Relaxed point defects in ScInTe3 (R3m)

Each is one defect in a periodic cell, named by the atoms that it adds and removes. Nearby atoms may have rearranged, and its site needn't be the most stable one. Unless it was free, the lattice is the bulk crystal's, which may come from another functional.

In in place of one Sc atom (In11Sc9Te30, charge -1, atomic moments summing to 0.6 μB), relaxed in r2SCAN+rVV10:
50
Lattice="10.7118 -3.7107 0 -4.2847 2.4738 -10.3728 0 14.8427 0" pbc="T T T"
In -2.067 3.683 -9.234
Sc 2.245 3.67 -8.959
Sc 0.1 7.439 -8.953
Sc 4.334 7.377 -8.962
Sc -2.088 11.095 -8.965
Sc 6.471 11.054 -8.974
Sc 0.07 14.776 -8.968
Sc 4.322 -0.021 -8.947
Sc 6.465 3.702 -8.928
Sc 2.215 11.119 -8.948
Te -2.082 16.068 -7.385
Te 2.184 1.227 -7.281
Te 6.496 1.234 -7.305
Te 0.107 4.98 -7.343
Te 4.353 4.954 -7.263
Te 6.48 8.631 -7.294
Te -2.066 8.666 -7.284
Te 2.239 8.697 -7.283
Te 0.063 12.346 -7.28
Te 4.367 12.381 -7.293
In 8.467 -2.446 -4.65
In 6.283 1.297 -4.579
In -0.11 4.991 -4.614
In 2.046 1.289 -4.524
In 4.166 4.983 -4.508
In 8.458 4.994 -4.539
In 2.029 8.697 -4.534
In 6.312 8.704 -4.544
In -0.103 12.418 -4.53
In 4.167 12.416 -4.543
Te 6.365 -1.205 -3.245
Te -0.123 2.523 -3.233
Te 8.473 2.502 -3.223
Te 2.023 6.229 -3.183
Te 6.328 6.233 -3.176
Te -0.1 9.943 -3.177
Te 4.184 9.941 -3.182
Te 8.466 9.95 -3.209
Te 2.045 13.655 -3.163
Te 4.187 2.519 -3.138
Te 4.474 -0.128 -0.163
Te 8.652 -0.056 -0.095
Te 6.486 3.644 -0.102
Te 2.205 3.823 -0.118
Te 8.591 7.341 -0.102
Te 0.043 7.383 -0.091
Te 4.353 7.407 -0.095
Te 10.638 10.992 -0.146
Te 2.191 11.053 -0.111
Te 6.481 11.07 -0.102
